Relaxed structures from a DFT study of these cases:
- interstitial Ru in RuSi (Pm-3m)
- interstitial Si in RuSi (Pm-3m)
- Si on Ru's site in RuSi (Pm-3m)
- Ru vacancy in RuSi (Pm-3m)
- Ru on Si's site in RuSi (Pm-3m)
- Si vacancy in RuSi (Pm-3m)

They can include metastable forms and reference structures, such as a clean host or a free molecule. Learned potentials proposed many of the starting structures, and made any amorphous part.

A periodic cell (Ru55Si53), relaxed in r2SCAN:
108
Lattice="8.7413 8.7413 0 8.7413 0 8.7413 8.7413 -8.7413 0" pbc="T T T"
Ru 8.741 -2.902 -0.001
Ru 11.655 -2.902 -0.001
Ru 5.839 0 -0.001
Ru 8.746 0.006 0.005
Ru 11.65 0.006 0.005
Ru 14.557 0 -0.001
Ru 5.839 2.914 -0.001
Ru 8.747 2.909 0.005
Ru 11.65 2.909 0.005
Ru 14.557 2.914 -0.001
Ru 8.741 5.816 -0.001
Ru 11.655 5.816 -0.001
Ru 10.198 -7.284 1.456
Si 7.273 -4.359 1.456
Si 10.198 -4.437 1.456
Si 13.123 -4.359 1.456
Si 4.382 -1.468 1.456
Si 7.288 -1.453 1.456
Si 10.198 -1.462 1.456
Si 13.108 -1.452 1.456
Si 16.014 -1.468 1.456
Si 4.304 1.457 1.456
Si 7.279 1.457 1.456
Si 10.198 1.457 1.456
Si 13.117 1.457 1.456
Si 16.092 1.457 1.456
Si 7.288 4.367 1.456
Si 10.198 4.376 1.456
Si 13.108 4.367 1.456
Si 10.198 7.351 1.456
Ru 5.827 -2.913 2.914
Ru 8.741 -2.902 2.913
Ru 11.655 -2.902 2.913
Ru 14.569 -2.913 2.914
Ru 5.839 0 2.913
Ru 8.746 0.006 2.908
Ru 11.65 0.006 2.908
Ru 14.557 0 2.913
Ru 5.839 2.914 2.913
Ru 8.746 2.909 2.908
Ru 11.65 2.909 2.908
Ru 14.557 2.914 2.913
Ru 8.741 5.816 2.913
Ru 11.655 5.816 2.913
Ru 11.697 -5.785 2.955
Ru 17.44 -0.042 2.956
Ru 17.44 2.956 2.955
Ru 11.697 8.699 2.955
Si 18.939 1.457 4.303
Si 13.123 -7.284 4.381
Si 10.198 -4.359 4.381
Si 13.121 -4.361 4.379
Si 16.032 -4.377 4.363
Si 10.198 -1.453 4.366
Si 16.016 -1.466 4.379
Si 18.939 -1.468 4.381
Si 7.291 -1.45 4.363
Si 13.105 -1.45 4.363
Si 7.288 1.457 4.366
Si 10.198 1.457 4.375
Si 13.108 1.457 4.366
Si 16.014 1.457 4.381
Si 10.198 4.367 4.366
Si 13.105 4.364 4.363
Si 16.016 4.38 4.379
Si 13.121 7.275 4.379
Ru 14.569 -5.827 5.827
Ru 8.741 -2.914 5.827
Ru 11.655 -2.913 5.827
Ru 14.569 -2.913 5.827
Ru 17.482 -2.913 5.827
Ru 5.827 0 5.827
Ru 8.741 0 5.816
Ru 11.655 0 5.816
Ru 14.569 0 5.827
Ru 17.482 0 5.838
Ru 20.396 0 5.838
Ru 8.741 2.914 5.815
Ru 11.655 2.914 5.816
Ru 14.569 2.914 5.827
Ru 17.482 2.914 5.838
Ru 20.396 2.914 5.838
Ru 11.655 5.828 5.827
Ru 14.569 5.828 5.827
Si 16.014 -7.284 7.273
Si 13.105 -4.377 7.29
Si 16.016 -4.361 7.275
Si 18.939 -4.359 7.273
Si 10.198 -1.468 7.273
Si 13.121 -1.466 7.275
Si 18.939 -1.452 7.288
Si 16.032 -1.45 7.29
Si 21.846 -1.45 7.29
Si 13.123 1.457 7.273
Si 16.03 1.457 7.288
Si 18.939 1.457 7.279
Si 21.849 1.457 7.288
Si 13.121 4.38 7.274
Si 16.032 4.364 7.29
Si 18.939 4.367 7.288
Si 16.016 7.275 7.274
Si 10.198 1.457 7.35
Ru 17.44 -5.785 8.698
Ru 14.569 -2.913 8.74
Ru 11.697 -0.042 8.698
Ru 11.697 2.957 8.698
Ru 14.569 5.828 8.74
Ru 17.44 8.699 8.698

A periodic cell (Ru53Si55), relaxed in r2SCAN:
108
Lattice="8.7413 8.7413 0 8.7413 0 8.7413 8.7413 -8.7413 0" pbc="T T T"
Ru 5.823 -5.824 0
Ru 8.742 -5.829 0
Ru 2.919 -2.92 0
Ru 5.828 -2.915 -0.001
Ru 11.656 -2.915 -0.001
Ru 2.914 -0.001 0
Ru 14.576 -0.002 0.001
Si 17.476 -0.008 0.036
Ru 2.919 2.917 0
Ru 5.828 2.913 -0.001
Ru 11.656 2.913 -0.001
Ru 5.823 5.821 0
Ru 8.742 5.833 0
Si 10.227 -7.257 1.48
Si 7.286 -4.367 1.455
Si 10.198 -4.368 1.455
Si 13.112 -4.372 1.452
Si 4.376 -1.457 1.455
Si 7.287 -1.456 1.454
Si 10.198 -1.456 1.454
Si 13.109 -1.458 1.455
Si 15.993 -1.492 1.486
Si 4.375 1.455 1.455
Si 7.287 1.455 1.454
Si 10.198 1.455 1.454
Si 13.109 1.455 1.455
Si 15.996 1.488 1.483
Si 7.286 4.365 1.455
Si 10.198 4.366 1.455
Si 13.113 4.369 1.452
Si 10.231 7.253 1.483
Ru 8.742 -5.824 2.918
Ru 11.661 -5.823 2.92
Ru 5.829 -2.914 2.913
Ru 8.742 -2.915 2.913
Ru 11.655 -2.914 2.913
Ru 14.563 -2.922 2.92
Ru 2.919 -0.001 2.918
Ru 5.827 -0.001 2.913
Ru 8.742 -0.001 2.905
Ru 11.656 -0.001 2.913
Ru 14.564 -0.001 2.918
Ru 17.483 -0.001 2.893
Ru 5.829 2.912 2.913
Ru 8.742 2.913 2.913
Ru 11.655 2.912 2.913
Ru 14.563 2.919 2.92
Ru 8.742 5.821 2.918
Ru 11.662 5.82 2.92
Si 13.114 -7.289 4.371
Si 10.195 -4.371 4.371
Si 13.112 -4.373 4.374
Si 16.03 -4.374 4.372
Si 7.285 -1.458 4.365
Si 10.198 -1.457 4.365
Si 13.111 -1.455 4.372
Si 16.027 -1.457 4.372
Si 18.939 -1.457 4.371
Si 7.286 1.455 4.366
Si 10.198 1.455 4.366
Si 13.111 1.452 4.372
Si 16.027 1.455 4.372
Si 18.939 1.454 4.371
Si 10.196 4.368 4.372
Si 13.112 4.369 4.374
Si 16.03 4.371 4.371
Si 13.114 7.287 4.371
Ru 14.565 -5.825 5.823
Ru 8.742 -2.92 5.822
Ru 11.66 -2.919 5.823
Ru 14.57 -2.914 5.828
Ru 17.483 -2.915 5.826
Ru 5.824 -0.001 5.822
Ru 8.742 -0.002 5.814
Ru 11.66 -0.001 5.822
Ru 14.569 -0.001 5.826
Ru 17.483 -0.001 5.817
Ru 20.397 -0.001 5.826
Ru 8.742 2.917 5.822
Ru 11.66 2.916 5.824
Ru 14.57 2.912 5.828
Ru 17.483 2.912 5.826
Ru 20.396 2.912 5.828
Ru 11.655 5.827 5.828
Ru 14.565 5.822 5.823
Si 16.014 -7.271 7.266
Si 13.113 -4.372 7.287
Si 16.028 -4.37 7.284
Si 18.939 -4.37 7.284
Si 10.213 -1.471 7.265
Si 13.115 -1.457 7.284
Si 16.027 -1.457 7.284
Si 18.939 -1.457 7.284
Si 21.852 -1.457 7.284
Si 10.21 1.466 7.269
Si 13.114 1.455 7.285
Si 16.027 1.455 7.284
Si 18.939 1.455 7.284
Si 21.853 1.454 7.285
Si 13.112 4.369 7.287
Si 16.027 4.368 7.284
Si 18.939 4.368 7.285
Si 16.01 7.267 7.262
Ru 17.483 -2.914 8.74
Ru 14.57 -0.001 8.74
Ru 17.485 0 8.733
Ru 20.4 -0.001 8.74
Ru 17.483 2.915 8.74

A periodic cell (Ru55Si54), relaxed in r2SCAN:
109
Lattice="8.7413 8.7413 0 8.7413 0 8.7413 8.7413 -8.7413 0" pbc="T T T"
Ru 5.826 -2.916 0.011
Ru 8.729 -2.901 0
Ru 5.842 -0.013 0
Ru 8.742 0 0
Ru 11.642 0.013 0
Ru 8.755 2.9 0
Ru 11.658 2.915 0.011
Ru 14.58 2.903 0.008
Ru 11.645 5.837 0.009
Si 10.336 -7.148 1.075
Si 15.889 -1.594 1.075
Si 7.268 -4.334 1.448
Si 4.408 -1.474 1.449
Si 13.076 1.473 1.449
Si 10.216 4.334 1.448
Si 13.113 -4.371 1.486
Si 10.185 -4.337 1.461
Si 7.302 -1.44 1.476
Si 10.186 -1.444 1.456
Si 13.079 -1.444 1.461
Si 4.405 1.443 1.461
Si 7.298 1.444 1.456
Si 10.182 1.44 1.476
Si 16.061 1.422 1.549
Si 7.298 4.336 1.461
Si 13.113 4.37 1.469
Si 10.164 7.319 1.549
Ru 11.643 -5.84 2.911
Ru 14.553 -5.812 2.911
Ru 8.642 -5.59 2.911
Ru 5.857 -2.885 2.911
Ru 11.672 -2.93 2.911
Ru 14.582 -2.902 2.911
Ru 8.768 -2.823 2.911
Ru 16.699 -0.785 2.911
Ru 3.152 -0.1 2.911
Ru 5.919 0.026 2.911
Ru 8.742 0 2.911
Ru 11.565 -0.026 2.911
Ru 14.332 0.1 2.911
Ru 18.268 0.784 2.911
Ru 8.716 2.823 2.911
Ru 11.627 2.885 2.911
Ru 14.518 2.965 2.911
Ru 8.842 5.589 2.911
Ru 11.707 5.776 2.911
Si 13.113 -4.371 4.335
Si 7.302 -1.44 4.346
Si 18.905 -1.422 4.273
Si 10.182 1.44 4.346
Si 16.061 1.422 4.273
Si 13.146 -7.298 4.361
Si 16.04 -4.405 4.361
Si 10.186 -4.337 4.361
Si 10.186 -1.444 4.366
Si 13.079 -1.444 4.361
Si 7.298 1.444 4.366
Si 13.076 1.473 4.373
Si 10.216 4.334 4.373
Si 13.113 4.37 4.353
Si 16.009 4.407 4.373
Si 13.149 7.267 4.373
Si 15.889 -1.594 4.746
Si 19.077 1.593 4.746
Ru 14.586 -5.845 5.824
Ru 8.729 -2.901 5.822
Ru 11.639 -2.897 5.824
Ru 20.387 -2.904 5.813
Ru 5.841 -0.013 5.821
Ru 8.742 0 5.822
Ru 11.642 0.013 5.822
Ru 17.483 0 5.849
Ru 8.755 2.9 5.822
Ru 11.658 2.915 5.811
Ru 14.58 2.903 5.813
Ru 14.568 5.825 5.811
Ru 11.719 -5.764 5.874
Ru 14.506 -2.978 5.875
Ru 17.489 -2.953 5.853
Ru 14.531 0.005 5.853
Ru 20.435 -0.006 5.853
Ru 17.478 2.952 5.853
Si 10.184 1.442 7.233
Si 13.113 4.37 7.183
Si 16.041 7.299 7.233
Si 16.022 -7.281 7.283
Si 16.023 -4.379 7.279
Si 18.943 -4.363 7.284
Si 10.203 -1.461 7.283
Si 13.104 -1.46 7.279
Si 18.944 -1.461 7.28
Si 21.846 -1.46 7.284
Si 16.041 -1.442 7.33
Si 18.925 1.442 7.33
Si 13.121 1.46 7.284
Si 16.022 1.461 7.28
Si 21.862 1.46 7.279
Si 16.023 4.362 7.284
Si 18.943 4.379 7.279
Si 13.113 -4.371 7.38
Ru 17.478 -5.789 8.71
Ru 20.38 -2.897 8.739
Ru 8.742 0 8.714
Ru 11.694 -0.006 8.71
Ru 23.272 0.005 8.71
Ru 14.586 2.897 8.739
Ru 11.719 2.977 8.689
Ru 14.506 5.764 8.689
Ru 17.489 5.789 8.71
